Relaxed structures: Li5CuO4

In Li5CuO4, every Li atom was replaced by Na or K. Each began in the structure of Li5CuO4, and the atoms and the lattice relaxed within its symmetry.

Li5CuO4 (C2/m), relaxed in r2SCAN-L (VASP):
{"group": "C2/m", "cell": {"a": 4.616, "b": 9.135, "c": 4.602, "beta": 104.88}, "sites": [["Cu", "2d", 0, 0.5, 0.5], ["Li", "2a", 0, 0, 0], ["Li", "4g", 0, 0.2836, 0], ["Li", "4h", 0, 0.207, 0.5], ["O", "8j", 0.234, 0.3576, 0.7423]]}

Li5CuO4 (C2/m), relaxed in r2SCAN+D3(BJ) (our DFT code):
{"group": "C2/m", "cell": {"a": 4.571, "b": 9.075, "c": 4.563, "beta": 104.87}, "sites": [["Cu", "2d", 0, 0.5, 0.5], ["Li", "2a", 0, 0, 0], ["Li", "4g", 0, 0.2842, 0], ["Li", "4h", 0, 0.2062, 0.5], ["O", "8j", 0.2329, 0.3584, 0.7411]]}

Li5CuO4 (C2/m), relaxed in PBEsol+U+D3(BJ) (SIESTA):
{"group": "C2/m", "cell": {"a": 4.603, "b": 9.049, "c": 4.598, "beta": 105.43}, "sites": [["Cu", "2d", 0, 0.5, 0.5], ["Li", "2a", 0, 0, 0], ["Li", "4g", 0, 0.2914, 0], ["Li", "4h", 0, 0.202, 0.5], ["O", "8j", 0.2358, 0.3571, 0.7424]]}

Na5CuO4 (C2/m), relaxed in PBEsol (our DFT code):
{"group": "C2/m", "cell": {"a": 5.425, "b": 9.959, "c": 5.43, "beta": 109.8}, "sites": [["Cu", "2d", 0, 0.5, 0.5], ["Na", "2a", 0, 0, 0], ["Na", "4g", 0, 0.301, 0], ["Na", "4h", 0, 0.1855, 0.5], ["O", "8j", 0.2078, 0.367, 0.7204]]}

Na5CuO4 (C2/m), relaxed in r2SCAN-L (VASP):
{"group": "C2/m", "cell": {"a": 5.403, "b": 9.971, "c": 5.44, "beta": 109.68}, "sites": [["Cu", "2d", 0, 0.5, 0.5], ["Na", "2a", 0, 0, 0], ["Na", "4g", 0, 0.2988, 0], ["Na", "4h", 0, 0.1858, 0.5], ["O", "8j", 0.2106, 0.3655, 0.7228]]}

Na5CuO4 (C2/m), relaxed in r2SCAN+D3(BJ) (our DFT code):
{"group": "C2/m", "cell": {"a": 5.36, "b": 9.892, "c": 5.382, "beta": 109.68}, "sites": [["Cu", "2d", 0, 0.5, 0.5], ["Na", "2a", 0, 0, 0], ["Na", "4g", 0, 0.298, 0], ["Na", "4h", 0, 0.1847, 0.5], ["O", "8j", 0.2088, 0.3664, 0.7216]]}

Na5CuO4 (C2/m), relaxed in PBEsol+U+D3(BJ) (SIESTA):
{"group": "C2/m", "cell": {"a": 5.368, "b": 9.867, "c": 5.377, "beta": 109.58}, "sites": [["Cu", "2d", 0, 0.5, 0.5], ["Na", "2a", 0, 0, 0], ["Na", "4g", 0, 0.3025, 0], ["Na", "4h", 0, 0.1834, 0.5], ["O", "8j", 0.2112, 0.3653, 0.7222]]}

K5CuO4 (C2/m), relaxed in PBEsol (our DFT code):
{"group": "C2/m", "cell": {"a": 6.206, "b": 10.592, "c": 6.232, "beta": 112.64}, "sites": [["Cu", "2d", 0, 0.5, 0.5], ["K", "2a", 0, 0, 0], ["K", "4g", 0, 0.3052, 0], ["K", "4h", 0, 0.1749, 0.5], ["O", "8j", 0.1796, 0.373, 0.7068]]}

K5CuO4 (C2/m), relaxed in r2SCAN-L (VASP):
{"group": "C2/m", "cell": {"a": 6.2, "b": 10.677, "c": 6.272, "beta": 112.43}, "sites": [["Cu", "2d", 0, 0.5, 0.5], ["K", "2a", 0, 0, 0], ["K", "4g", 0, 0.3042, 0], ["K", "4h", 0, 0.1734, 0.5], ["O", "8j", 0.1812, 0.3723, 0.7073]]}

K5CuO4 (C2/m), relaxed in r2SCAN+D3(BJ) (our DFT code):
{"group": "C2/m", "cell": {"a": 6.119, "b": 10.551, "c": 6.254, "beta": 112.49}, "sites": [["Cu", "2d", 0, 0.5, 0.5], ["K", "2a", 0, 0, 0], ["K", "4g", 0, 0.303, 0], ["K", "4h", 0, 0.1714, 0.5], ["O", "8j", 0.1786, 0.3726, 0.7065]]}

K5CuO4 (C2/m), relaxed in PBEsol+U+D3(BJ) (SIESTA):
{"group": "C2/m", "cell": {"a": 6.099, "b": 10.432, "c": 6.145, "beta": 112.26}, "sites": [["Cu", "2d", 0, 0.5, 0.5], ["K", "2a", 0, 0, 0], ["K", "4g", 0, 0.3049, 0], ["K", "4h", 0, 0.1705, 0.5], ["O", "8j", 0.1839, 0.3703, 0.708]]}
